Relaxed structures from a DFT study of Ti on Si's site at the 90° Shockley partial in Si (Fd-3m)

They can include metastable forms and reference structures, such as a clean host or a free molecule. Learned potentials proposed many of the starting structures, and made any amorphous part.

The defect in the dipole's cell (Si575Ti), relaxed in r2SCAN:
576
Lattice="18.8602 -18.9094 0.0129 21.0645 18.9094 -0.0214 0 0 15.3992" pbc="T T T"
Si 19.644 -16.15 0.018
Si 21.831 -15.347 0.019
Si 15.068 -13.003 0.011
Si 21.738 -12.99 0.013
Si 17.29 -12.205 0.014
Si 23.923 -12.16 0.012
Si 10.546 -9.876 0.012
Si 17.261 -9.839 0.011
Si 23.899 -9.818 0.009
Si 19.487 -9.053 0.011
Si 19.52 -6.692 0.011
Si 26.129 -6.697 0.002
Si 8.259 -5.885 0.008
Si 15.069 -5.899 0.005
Si 21.748 -5.901 0.009
Si 28.341 -5.931 0.024
Si 34.837 -3.669 0.006
Si 28.388 -3.585 0.034
Si 15.168 -3.532 0.004
Si 21.853 -3.543 0.009
Si 3.682 -2.755 0.02
Si 17.441 -2.758 0.005
Si 24.087 -2.75 0.003
Si 17.736 -0.408 0.013
Si 1.086 0.397 0.031
Si 19.974 0.396 -0.005
Si 20.248 2.746 0.006
Si 34.044 2.683 0.022
Si 7.339 2.791 0.001
Si 13.74 2.894 0.017
Si 22.493 3.546 0.006
Si 36.243 3.541 0.014
Si 15.948 3.604 0.007
Si 16.012 5.939 0.01
Si 22.609 5.904 0.003
Si 29.341 5.85 0.024
Si 31.604 6.628 -0.008
Si 18.223 6.707 0.003
Si 24.852 6.683 0.005
Si 24.888 9.049 0.002
Si 11.643 9.064 -0.008
Si 18.249 9.052 0.006
Si 13.848 9.825 0.025
Si 20.455 9.847 -0.001
Si 27.123 9.833 0.012
Si 20.425 12.202 -0.002
Si 27.101 12.208 0
Si 16.034 12.914 -0.001
Si 22.632 12.995 -0.005
Si 22.54 15.354 -0.006
Si 18.122 16.125 -0.004
Si 3.351 -0.397 0.081
Si 7.631 0.428 0.071
Si 29.212 3.467 0.114
Si 13.83 12.159 0.059
Si 30.608 -2.882 0.175
Si 13.347 0.612 0.263
Si 31.171 -0.658 0.704
Si 11.134 0.616 1.255
Si 33.372 -0.633 1.685
Si 11.72 -3.426 1.805
Si 10.575 2.867 1.759
Si 16.339 -16.149 1.949
Si 18.535 -15.344 1.947
Si 18.423 -12.988 1.937
Si 25.024 -12.958 1.923
Si 13.895 -12.26 1.935
Si 20.63 -12.196 1.936
Si 13.891 -9.866 1.927
Si 20.598 -9.841 1.933
Si 27.186 -9.818 1.908
Si 16.132 -9.065 1.938
Si 29.404 -9.095 1.928
Si 9.43 -9.045 1.939
Si 22.806 -9.041 1.935
Si 29.402 -6.775 1.936
Si 16.167 -6.688 1.94
Si 22.836 -6.691 1.933
Si 9.436 -6.639 1.928
Si 18.414 -5.909 1.937
Si 25.052 -5.907 1.927
Si 11.687 -5.826 1.868
Si 25.143 -3.555 1.929
Si 4.835 -3.532 1.948
Si 18.518 -3.545 1.941
Si 33.764 -2.923 1.939
Si 20.769 -2.753 1.931
Si 14.057 -2.702 1.908
Si 21.04 -0.402 1.915
Si 27.614 -0.426 1.885
Si 23.308 0.391 1.869
Si 37.724 0.401 1.925
Si 23.585 2.743 1.929
Si 4.077 2.762 1.934
Si 16.959 2.755 1.937
Si 32.728 3.377 1.919
Si 19.184 3.544 1.934
Si 25.863 3.5 1.933
Si 6.227 3.609 1.905
Si 12.708 3.73 1.921
Si 32.719 5.793 1.915
Si 19.292 5.899 1.93
Si 25.975 5.876 1.922
Si 12.731 6.038 1.931
Si 14.946 6.739 1.935
Si 21.515 6.698 1.928
Si 8.341 6.769 1.862
Si 28.259 9.042 1.939
Si 14.952 9.066 1.947
Si 21.553 9.057 1.927
Si 17.155 9.837 1.934
Si 23.777 9.849 1.925
Si 17.126 12.175 1.938
Si 23.755 12.213 1.924
Si 19.314 12.984 1.925
Si 25.978 13.012 1.925
Si 19.222 15.334 1.922
Si 21.404 16.142 1.919
Si 21.092 18.501 1.931
Si 31.599 -6.025 2.029
Si 27.36 -2.783 1.96
Si 7.059 -2.706 1.956
Si 14.528 -0.374 2.01
Si 4.482 0.415 2.001
Si 16.745 0.4 1.962
Si 30.366 2.652 2.027
Si 28.237 6.647 1.962
Si 31.587 -3.705 2.107
Si 6.794 -0.339 2.106
Si 29.813 0.341 2.314
Si 11.233 -0.342 3.462
Si 34.265 0.332 3.691
Si 9.467 3.684 3.694
Si 26.09 -9.067 3.84
Si 12.775 -9.034 3.845
Si 12.792 -6.634 3.823
Si 24.077 -2.758 3.849
Si 10.66 -2.649 3.753
Si 24.295 -0.403 3.824
Si 36.576 -0.421 3.792
Si 1.11 0.406 3.85
Si 26.514 0.373 3.776
Si 33.983 2.7 3.822
Si 13.678 2.783 3.827
Si 36.209 3.528 3.834
Si 22.62 5.906 3.848
Si 9.448 6.009 3.764
Si 31.606 6.63 3.849
Si 24.866 6.69 3.844
Si 24.906 9.065 3.845
Si 27.145 12.259 3.846
Si 22.621 12.987 3.846
Si 22.524 15.343 3.843
Si 18.115 16.141 3.842
Si 19.654 -16.145 3.872
Si 21.837 -15.341 3.872
Si 15.063 -13.014 3.856
Si 21.735 -12.99 3.862
Si 17.287 -12.215 3.86
Si 23.926 -12.192 3.857
Si 10.546 -9.874 3.859
Si 17.262 -9.85 3.858
Si 23.891 -9.849 3.856
Si 19.488 -9.061 3.858
Si 19.522 -6.701 3.857
Si 26.095 -6.74 3.851
Si 28.31 -6.037 3.857
Si 15.054 -5.872 3.863
Si 21.747 -5.905 3.856
Si 8.323 -5.804 3.862
Si 28.334 -3.73 3.866
Si 34.827 -3.624 3.891
Si 15.128 -3.495 3.87
Si 21.851 -3.55 3.852
Si 8.313 -3.389 3.853
Si 3.658 -2.763 3.864
Si 17.421 -2.745 3.867
Si 3.34 -0.403 3.871
Si 17.72 -0.395 3.923
Si 13.429 0.425 3.901
Si 19.99 0.394 3.874
Si 20.255 2.746 3.858
Si 26.975 2.703 3.871
Si 7.295 2.893 3.856
Si 22.499 3.543 3.852
Si 15.892 3.554 3.856
Si 29.351 5.824 3.908
Si 15.987 5.906 3.86
Si 18.203 6.684 3.853
Si 11.64 6.774 3.853
Si 18.237 9.032 3.854
Si 11.637 9.094 3.861
Si 13.857 9.811 3.883
Si 20.443 9.838 3.852
Si 27.144 9.87 3.854
Si 13.845 12.132 3.919
Si 20.416 12.193 3.85
Si 16.025 12.945 3.869
Si 30.469 -2.869 4.031
Si 29.319 3.424 3.979
Si 7.705 0.604 4.122
Si 29.912 -0.615 4.528
Si 9.908 0.608 5.124
Si 27.696 -0.609 5.524
Si 10.443 2.852 5.628
Si 11.71 -3.436 5.738
Si 33.418 -0.433 5.721
Si 37.703 0.394 5.709
Si 8.356 6.751 5.715
Si 21.108 18.51 5.745
Si 16.298 -16.156 5.786
Si 18.508 -15.357 5.792
Si 18.412 -12.998 5.789
Si 25.023 -12.942 5.796
Si 13.939 -12.209 5.781
Si 20.622 -12.207 5.788
Si 20.588 -9.852 5.786
Si 13.914 -9.833 5.769
Si 27.194 -9.826 5.761
Si 22.796 -9.059 5.78
Si 29.4 -9.062 5.796
Si 9.428 -9.049 5.786
Si 16.15 -9.049 5.781
Si 16.181 -6.682 5.778
Si 22.819 -6.712 5.782
Si 29.398 -6.74 5.805
Si 9.434 -6.648 5.784
Si 31.603 -5.999 5.848
Si 18.426 -5.906 5.781
Si 25.029 -5.941 5.777
Si 11.681 -5.834 5.762
Si 25.093 -3.605 5.779
Si 4.821 -3.545 5.779
Si 18.533 -3.548 5.78
Si 27.302 -2.892 5.771
Si 20.784 -2.752 5.78
Si 33.708 -2.797 5.788
Si 7.031 -2.708 5.77
Si 14.017 -2.697 5.818
Si 21.064 -0.403 5.791
Si 4.324 0.409 5.822
Si 16.584 0.405 5.846
Si 23.303 0.404 5.773
Si 16.94 2.748 5.783
Si 4.085 2.774 5.782
Si 23.589 2.754 5.778
Si 19.17 3.537 5.775
Si 25.864 3.53 5.774
Si 32.857 3.505 5.782
Si 6.239 3.632 5.8
Si 12.654 3.585 5.755
Si 12.7 5.93 5.764
Si 19.289 5.894 5.776
Si 25.966 5.897 5.775
Si 32.782 5.879 5.771
Si 14.912 6.694 5.787
Si 21.514 6.691 5.771
Si 28.222 6.67 5.801
Si 14.936 9.033 5.805
Si 21.552 9.05 5.772
Si 28.254 9.055 5.782
Si 17.145 9.81 5.779
Si 23.775 9.84 5.769
Si 17.125 12.15 5.777
Si 23.751 12.204 5.767
Si 19.308 12.985 5.773
Si 25.97 13.002 5.767
Si 19.221 15.343 5.769
Si 21.407 16.147 5.768
Si 31.581 -3.676 5.905
Si 6.531 -0.374 5.883
Si 14.263 -0.336 5.947
Si 30.632 2.682 5.879
Si 31.231 0.374 6.177
Si 9.815 -0.373 7.309
Si 26.78 0.338 7.542
Si 10.41 -2.681 7.596
Si 24.455 -0.408 7.641
Si 34.521 0.371 7.607
Si 9.464 3.678 7.588
Si 9.44 6.001 7.642
Si 19.648 -16.148 7.714
Si 21.834 -15.346 7.717
Si 15.07 -12.998 7.713
Si 21.739 -12.989 7.713
Si 17.292 -12.203 7.716
Si 23.924 -12.159 7.712
Si 10.548 -9.866 7.714
Si 17.262 -9.837 7.712
Si 23.9 -9.817 7.709
Si 12.784 -9.054 7.696
Si 19.488 -9.052 7.711
Si 26.108 -9.034 7.686
Si 12.814 -6.669 7.674
Si 19.521 -6.691 7.712
Si 26.13 -6.694 7.702
Si 8.261 -5.883 7.708
Si 15.07 -5.898 7.705
Si 21.749 -5.901 7.709
Si 28.343 -5.926 7.726
Si 28.389 -3.58 7.734
Si 34.813 -3.639 7.686
Si 8.188 -3.51 7.698
Si 15.168 -3.532 7.704
Si 21.856 -3.542 7.71
Si 3.684 -2.754 7.719
Si 17.442 -2.758 7.704
Si 24.091 -2.75 7.702
Si 17.736 -0.409 7.712
Si 36.73 -0.413 7.665
Si 1.09 0.398 7.729
Si 19.975 0.395 7.694
Si 20.24 2.746 7.699
Si 27.014 2.701 7.66
Si 34.01 2.705 7.715
Si 7.34 2.792 7.702
Si 13.738 2.894 7.717
Si 29.328 3.442 7.722
Si 22.482 3.547 7.691
Si 36.224 3.546 7.704
Si 15.946 3.603 7.708
Si 29.355 5.838 7.711
Si 16.011 5.938 7.71
Si 22.607 5.905 7.698
Si 31.607 6.641 7.695
Si 11.644 6.743 7.684
Si 18.223 6.705 7.702
Si 24.85 6.687 7.697
Si 18.249 9.049 7.703
Si 11.642 9.067 7.694
Si 24.887 9.053 7.697
Si 13.847 9.829 7.729
Si 20.455 9.848 7.698
Si 27.12 9.843 7.702
Si 20.425 12.203 7.696
Si 27.101 12.215 7.695
Si 16.024 12.936 7.69
Si 22.632 12.997 7.694
Si 22.542 15.355 7.692
Si 18.108 16.132 7.691
Si 3.353 -0.396 7.78
Si 7.632 0.429 7.771
Si 13.827 12.163 7.764
Si 30.602 -2.846 7.866
Si 13.347 0.611 7.963
Si 31.139 -0.601 8.372
Si 11.134 0.616 8.955
Si 33.35 -0.615 9.365
Si 11.721 -3.426 9.505
Si 10.575 2.867 9.46
Si 16.341 -16.148 9.631
Si 18.537 -15.343 9.639
Si 18.424 -12.987 9.637
Si 25.025 -12.956 9.623
Si 13.894 -12.258 9.637
Si 20.631 -12.196 9.636
Si 13.891 -9.866 9.629
Si 20.599 -9.84 9.633
Si 27.188 -9.814 9.608
Si 16.131 -9.064 9.639
Si 29.405 -9.088 9.63
Si 9.429 -9.043 9.64
Si 22.808 -9.039 9.635
Si 29.403 -6.766 9.638
Si 16.167 -6.688 9.641
Si 22.838 -6.689 9.633
Si 9.436 -6.638 9.629
Si 18.414 -5.908 9.637
Si 25.054 -5.904 9.627
Si 11.687 -5.825 9.568
Si 25.145 -3.552 9.63
Si 4.836 -3.532 9.648
Si 18.519 -3.545 9.64
Si 33.756 -2.905 9.63
Si 20.77 -2.753 9.631
Si 14.057 -2.703 9.608
Si 21.044 -0.402 9.613
Si 27.617 -0.421 9.591
Si 23.314 0.39 9.562
Si 37.722 0.401 9.611
Si 23.581 2.743 9.6
Si 4.078 2.763 9.633
Si 16.96 2.754 9.636
Si 32.723 3.382 9.633
Si 19.184 3.544 9.631
Si 25.854 3.505 9.578
Si 6.228 3.61 9.605
Si 12.708 3.73 9.622
Si 32.717 5.797 9.619
Si 19.293 5.898 9.628
Si 25.973 5.88 9.609
Si 12.732 6.037 9.631
Si 14.946 6.738 9.635
Si 21.515 6.698 9.625
Si 28.231 6.662 9.634
Si 8.342 6.772 9.563
Si 14.953 9.065 9.646
Si 21.554 9.057 9.625
Si 28.256 9.051 9.622
Si 17.155 9.837 9.626
Si 23.777 9.849 9.622
Si 17.125 12.176 9.621
Si 23.756 12.213 9.622
Si 19.313 12.985 9.621
Si 25.979 13.012 9.624
Si 19.22 15.335 9.612
Si 21.403 16.143 9.614
Si 21.091 18.501 9.624
Si 31.594 -6.001 9.729
Si 27.363 -2.777 9.661
Si 7.06 -2.706 9.656
Si 14.528 -0.374 9.709
Si 4.483 0.416 9.7
Si 16.745 0.399 9.661
Si 30.354 2.67 9.714
Si 31.577 -3.672 9.803
Si 6.795 -0.339 9.806
Si 29.809 0.363 10.028
Si 11.233 -0.343 11.162
Si 34.277 0.319 11.374
Si 9.467 3.684 11.395
Si 26.095 -9.057 11.54
Si 12.772 -9.037 11.546
Si 12.791 -6.636 11.524
Si 24.076 -2.756 11.549
Si 10.66 -2.65 11.453
Si 24.294 -0.403 11.524
Si 36.586 -0.426 11.481
Si 1.108 0.405 11.546
Si 26.51 0.379 11.477
Si 26.899 2.721 11.529
Si 34.018 2.686 11.508
Si 13.681 2.782 11.527
Si 22.507 3.542 11.539
Si 36.232 3.525 11.522
Si 22.62 5.905 11.544
Si 9.448 6.009 11.464
Si 24.866 6.689 11.537
Si 18.238 9.033 11.549
Si 24.906 9.064 11.542
Si 27.145 9.865 11.55
Si 20.416 12.192 11.547
Si 27.145 12.255 11.545
Si 22.622 12.986 11.545
Si 22.523 15.342 11.54
Si 18.122 16.137 11.537
Si 19.652 -16.145 11.568
Si 21.836 -15.339 11.57
Si 15.062 -13.018 11.556
Si 21.737 -12.988 11.562
Si 17.286 -12.216 11.56
Si 23.929 -12.188 11.557
Si 10.543 -9.882 11.562
Si 17.262 -9.851 11.558
Si 23.895 -9.843 11.556
Si 19.487 -9.061 11.558
Si 19.522 -6.701 11.557
Si 26.104 -6.726 11.553
Si 28.32 -6.014 11.561
Si 15.053 -5.873 11.563
Si 21.747 -5.904 11.556
Si 8.322 -5.805 11.562
Si 28.349 -3.698 11.573
Si 34.841 -3.645 11.564
Si 15.127 -3.495 11.569
Si 21.85 -3.549 11.553
Si 8.312 -3.39 11.553
Si 3.658 -2.765 11.563
Si 17.421 -2.745 11.566
Si 3.338 -0.404 11.569
Si 17.721 -0.395 11.621
Si 13.429 0.424 11.601
Si 19.992 0.394 11.571
Si 20.26 2.746 11.553
Si 7.294 2.893 11.556
Si 29.18 3.477 11.579
Si 15.896 3.553 11.557
Si 15.989 5.905 11.559
Si 29.322 5.853 11.579
Si 31.595 6.62 11.551
Si 18.205 6.684 11.551
Si 11.64 6.774 11.552
Si 11.638 9.094 11.56
Si 13.856 9.815 11.579
Si 20.445 9.836 11.55
Si 13.844 12.137 11.611
Si 16.031 12.931 11.555
Si 30.483 -2.821 11.742
Si 7.704 0.603 11.823
Si 29.939 -0.535 12.277
Si 9.907 0.607 12.823
Si 27.706 -0.576 13.238
Si 10.443 2.852 13.327
Si 11.71 -3.437 13.438
Si 33.532 -0.534 13.412
Si 37.705 0.39 13.407
Si 8.356 6.751 13.414
Si 21.109 18.509 13.443
Si 16.304 -16.16 13.485
Si 18.511 -15.358 13.491
Si 18.413 -12.998 13.488
Si 25.023 -12.942 13.496
Si 13.928 -12.219 13.48
Si 20.622 -12.206 13.488
Si 20.589 -9.85 13.485
Si 13.911 -9.84 13.468
Si 27.195 -9.825 13.46
Si 9.426 -9.053 13.486
Si 16.147 -9.053 13.48
Si 22.798 -9.055 13.48
Si 29.401 -9.062 13.494
Si 9.433 -6.65 13.484
Si 16.179 -6.685 13.477
Si 22.822 -6.708 13.482
Si 29.402 -6.739 13.504
Si 31.606 -5.995 13.542
Si 18.424 -5.908 13.48
Si 25.034 -5.932 13.477
Si 11.68 -5.835 13.462
Si 25.099 -3.594 13.48
Si 4.82 -3.55 13.479
Si 18.532 -3.549 13.479
Si 27.309 -2.868 13.476
Si 33.758 -2.871 13.489
Si 20.781 -2.752 13.479
Si 7.029 -2.709 13.47
Si 14.017 -2.697 13.518
Si 21.061 -0.402 13.49
Si 4.32 0.409 13.521
Si 16.586 0.405 13.545
Si 23.298 0.405 13.471
Si 16.947 2.748 13.484
Si 4.081 2.774 13.482
Si 23.578 2.756 13.477
Si 19.18 3.537 13.475
Si 25.843 3.537 13.47
Si 32.923 3.451 13.475
Si 6.237 3.632 13.5
Si 12.655 3.584 13.454
Si 32.773 5.843 13.468
Si 12.7 5.929 13.462
Si 19.291 5.896 13.476
Si 25.959 5.901 13.475
Si 14.913 6.694 13.484
Si 21.517 6.688 13.471
Si 28.215 6.671 13.498
Si 14.937 9.034 13.5
Si 21.553 9.048 13.472
Si 28.251 9.053 13.483
Si 17.147 9.808 13.476
Si 23.778 9.836 13.47
Si 17.128 12.147 13.473
Si 23.751 12.201 13.467
Si 19.311 12.982 13.471
Si 25.971 12.996 13.468
Si 19.224 15.338 13.467
Si 21.409 16.146 13.466
Si 31.595 -3.67 13.602
Si 6.528 -0.374 13.582
Si 14.264 -0.336 13.647
Ti 30.546 2.583 13.552
Si 31.426 0.278 13.932
Si 9.814 -0.374 15.008
Si 10.409 -2.682 15.295
Si 24.441 -0.407 15.344
Si 26.757 0.343 15.251
Si 34.544 0.347 15.32
Si 9.463 3.677 15.286
Si 9.44 6 15.341
Si 12.782 -9.058 15.394
Si 26.107 -9.036 15.385
Si 12.813 -6.671 15.373
Si 8.186 -3.511 15.397
Si 36.751 -0.421 15.373
Si 26.944 2.706 15.387
Si 11.644 6.741 15.382
